Relaxed structures: Y2CuAl3

Films of Y2CuAl3 with (11-20) faces were cut to different thicknesses. Each has the bulk's composition, and bare surfaces. The in-plane lattice was held at the bulk's, and all atoms relaxed.

Y2CuAl3 (P3m1), relaxed in r2SCAN:
{"group": "P3m1", "cell": {"a": 4.446, "c": 7.229}, "sites": [["Al", "1b", "1/3", "2/3", 0.7755], ["Al", "1c", "2/3", "1/3", 0.2531], ["Al", "1c", "2/3", "1/3", 0.705], ["Cu", "1b", "1/3", "2/3", 0.2009], ["Y", "1a", 0, 0, 0.0034], ["Y", "1a", 0, 0, 0.4766]]}

Y2CuAl3 (P3m1), relaxed in r2SCAN+D3(BJ)-ATM:
{"group": "P3m1", "cell": {"a": 4.432, "c": 7.179}, "sites": [["Al", "1b", "1/3", "2/3", 0.775], ["Al", "1c", "2/3", "1/3", 0.2529], ["Al", "1c", "2/3", "1/3", 0.7057], ["Cu", "1b", "1/3", "2/3", 0.2012], ["Y", "1a", 0, 0, 0.0029], ["Y", "1a", 0, 0, 0.4768]]}

The (11-20) surface of Y2CuAl3 (P3m1), 4.4 Å film, relaxed in r2SCAN:
12
Lattice="7.2286 0 0 0 7.7006 0 0 0 15.214" pbc="T T F"
Y 7.175 3.784 5.967
Al 1.636 6.216 6.318
Al 6.262 6.817 6.359
Al 1.25 1.102 6.567
Cu 5.913 1.458 7.001
Y 3.683 3.724 7.134
Y 3.683 7.575 8.08
Cu 5.913 5.308 8.213
Al 1.25 4.952 8.647
Al 1.636 2.365 8.896
Al 6.262 2.967 8.855
Y 7.175 7.634 9.247

The (11-20) surface of Y2CuAl3 (P3m1), 4.4 Å film, relaxed in PBEsol:
12
Lattice="7.0847 0 0 0 7.6693 0 0 0 15.214" pbc="T T F"
Y 7.024 3.778 5.985
Al 1.64 6.202 6.263
Al 6.112 6.78 6.355
Al 1.266 1.134 6.599
Cu 5.778 1.445 7.004
Y 3.582 3.669 7.066
Y 3.582 7.503 8.148
Cu 5.778 5.28 8.21
Al 1.266 4.969 8.615
Al 6.112 2.945 8.859
Al 1.64 2.367 8.951
Y 7.024 7.613 9.229

The (11-20) surface of Y2CuAl3 (P3m1), 4.4 Å film, relaxed in r2SCAN+D3(BJ)-ATM:
12
Lattice="7.1793 0 0 0 7.6766 0 0 0 15.214" pbc="T T F"
Y 7.127 3.773 5.959
Al 1.635 6.2 6.305
Al 6.214 6.799 6.357
Al 1.251 1.107 6.576
Cu 5.864 1.454 7.005
Y 3.65 3.695 7.101
Y 3.65 7.533 8.113
Cu 5.864 5.293 8.209
Al 1.251 4.946 8.638
Al 1.635 2.362 8.909
Al 6.214 2.961 8.857
Y 7.127 7.611 9.255

The (11-20) surface of Y2CuAl3 (P3m1), 6.6 Å film, relaxed in r2SCAN:
18
Lattice="7.2286 0 0 0 7.7006 0 0 0 17.4279" pbc="T T F"
Al 1.345 1.311 6.33
Al 2.384 6.434 6.361
Y 3.717 3.493 6.511
Al 5.078 6.4 6.541
Y 0.125 4.166 6.552
Cu 5.999 1.222 6.753
Y 3.696 0.36 8.714
Al 1.579 2.593 8.714
Al 5.835 2.679 8.714
Cu 5.142 5.087 8.714
Al 2.429 5.185 8.714
Y 0.089 7.346 8.714
Cu 5.999 1.222 10.675
Y 3.717 3.493 10.917
Y 0.125 4.166 10.876
Al 5.078 6.4 10.887
Al 1.345 1.311 11.098
Al 2.384 6.434 11.067

The (11-20) surface of Y2CuAl3 (P3m1), 6.6 Å film, relaxed in PBEsol:
18
Lattice="7.0847 0 0 0 7.6693 0 0 0 17.4279" pbc="T T F"
Al 1.326 1.299 6.346
Al 2.311 6.398 6.367
Y 3.661 3.482 6.527
Al 5.004 6.387 6.54
Y 0.123 4.144 6.571
Cu 5.847 1.223 6.744
Y 3.617 0.35 8.714
Al 1.568 2.587 8.714
Al 5.726 2.67 8.714
Cu 5.04 5.073 8.714
Al 2.376 5.16 8.714
Y 0.082 7.317 8.714
Cu 5.847 1.223 10.684
Y 3.661 3.482 10.901
Y 0.123 4.144 10.857
Al 5.004 6.387 10.888
Al 1.326 1.299 11.082
Al 2.311 6.398 11.061

The (11-20) surface of Y2CuAl3 (P3m1), 6.6 Å film, relaxed in r2SCAN+D3(BJ)-ATM:
18
Lattice="7.1793 0 0 0 7.6766 0 0 0 17.4279" pbc="T T F"
Al 1.336 1.304 6.332
Al 2.364 6.413 6.366
Y 3.697 3.48 6.507
Y 0.124 4.152 6.545
Al 5.049 6.385 6.537
Cu 5.951 1.225 6.754
Y 3.671 0.357 8.714
Al 1.564 2.583 8.714
Al 5.799 2.676 8.714
Cu 5.106 5.077 8.714
Al 2.414 5.161 8.714
Y 0.088 7.319 8.714
Cu 5.951 1.225 10.674
Y 3.697 3.48 10.921
Y 0.124 4.152 10.883
Al 5.049 6.385 10.891
Al 1.336 1.304 11.096
Al 2.364 6.413 11.062

The (11-20) surface of Y2CuAl3 (P3m1), 8.9 Å film, relaxed in r2SCAN:
24
Lattice="7.2286 0 0 0 7.7006 0 0 0 19.6419" pbc="T T F"
Al 1.489 1.302 6.271
Y 0.067 4.008 6.41
Al 2.335 6.434 6.447
Y 3.684 3.717 6.613
Al 5.153 6.37 6.593
Cu 5.929 1.202 6.672
Y 0.046 7.66 8.632
Al 1.816 2.542 8.661
Al 5.617 2.605 8.689
Al 1.671 5.155 8.674
Cu 5.841 5.118 8.766
Y 3.731 0.089 8.872
Y 3.731 3.939 10.77
Cu 5.841 1.268 10.876
Al 1.671 1.305 10.968
Y 0.046 3.81 11.01
Al 1.816 6.392 10.98
Al 5.617 6.455 10.953
Al 5.153 2.52 13.049
Cu 5.929 5.053 12.97
Y 3.684 7.567 13.029
Y 0.067 0.158 13.232
Al 2.335 2.584 13.195
Al 1.489 5.152 13.371

The (11-20) surface of Y2CuAl3 (P3m1), 8.9 Å film, relaxed in PBEsol:
24
Lattice="7.0847 0 0 0 7.6693 0 0 0 19.6419" pbc="T T F"
Al 1.491 1.299 6.281
Y 0.064 3.97 6.414
Al 2.262 6.392 6.453
Y 3.623 3.701 6.638
Al 5.073 6.35 6.606
Cu 5.749 1.215 6.683
Y 0.05 7.639 8.618
Al 1.773 2.534 8.673
Al 5.524 2.6 8.719
Al 1.619 5.13 8.678
Cu 5.755 5.096 8.759
Y 3.652 0.089 8.869
Y 3.652 3.923 10.773
Cu 5.755 1.261 10.883
Al 5.524 6.435 10.923
Al 1.619 1.295 10.964
Y 0.05 3.805 11.024
Al 1.773 6.369 10.969
Al 5.073 2.516 13.036
Cu 5.749 5.049 12.959
Y 3.623 7.536 13.004
Y 0.064 0.136 13.228
Al 2.262 2.557 13.189
Al 1.491 5.134 13.361

The (11-20) surface of Y2CuAl3 (P3m1), 8.9 Å film, relaxed in r2SCAN+D3(BJ)-ATM:
24
Lattice="7.1793 0 0 0 7.6766 0 0 0 19.6419" pbc="T T F"
Al 1.484 1.297 6.273
Y 0.068 3.997 6.406
Al 2.314 6.411 6.449
Y 3.663 3.7 6.613
Al 5.12 6.353 6.593
Cu 5.877 1.202 6.675
Y 0.047 7.636 8.632
Al 1.799 2.534 8.664
Al 5.586 2.599 8.695
Al 1.662 5.138 8.676
Cu 5.799 5.104 8.766
Y 3.705 0.086 8.873
Y 3.705 3.924 10.769
Cu 5.799 1.266 10.876
Al 5.586 6.437 10.947
Al 1.662 1.3 10.966
Y 0.047 3.798 11.01
Al 1.799 6.372 10.978
Al 5.12 2.515 13.049
Cu 5.877 5.041 12.967
Y 3.663 7.539 13.029
Y 0.068 0.159 13.236
Al 2.314 2.573 13.193
Al 1.484 5.136 13.369
